Relaxed crystal structures

Hg2CdZnSe4 (I-4), relaxed in r2SCAN+rVV10:
{"group": "I-4", "cell": {"a": 6.004, "c": 11.989}, "sites": [["Cd", "2a", 0, 0, 0], ["Zn", "2c", 0, 0.5, 0.25], ["Hg", "2b", 0, 0, 0.5], ["Hg", "2d", 0, 0.5, 0.75], ["Se", "8g", 0.2327, 0.2641, 0.1312]]}

Zn2InSbN4 (I-4), relaxed in r2SCAN+rVV10:
{"group": "I-4", "cell": {"a": 4.729, "c": 9.575}, "sites": [["Zn", "2a", 0, 0, 0], ["Zn", "2c", 0, 0.5, 0.25], ["Sb", "2b", 0, 0, 0.5], ["In", "2d", 0, 0.5, 0.75], ["N", "8g", 0.2448, 0.2646, 0.1195]]}

ZnIn2GeN4 (I-4), relaxed in r2SCAN+rVV10:
{"group": "I-4", "cell": {"a": 4.742, "c": 9.398}, "sites": [["In", "2a", 0, 0, 0], ["Zn", "2c", 0, 0.5, 0.25], ["Ge", "2b", 0, 0, 0.5], ["In", "2d", 0, 0.5, 0.75], ["N", "8g", 0.2663, 0.2855, 0.1185]]}

ZnIn2SnN4 (Pc), relaxed in r2SCAN+rVV10:
{"group": "Pn", "cell": {"a": 6.901, "b": 5.972, "c": 5.582, "beta": 90.03}, "sites": [["Zn", "2a", 0, 0.8298, 0], ["In", "2a", 0.4991, 0.8385, -0.0006], ["Sn", "2a", 0.2492, 0.3307, 0.0012], ["In", "2a", 0.7501, 0.3338, -0.0002], ["N", "2a", 0.9924, 0.8257, 0.3666], ["N", "2a", 0.5068, 0.8429, 0.3873], ["N", "2a", 0.2575, 0.3249, 0.372], ["N", "2a", 0.7418, 0.3396, 0.3876]]}
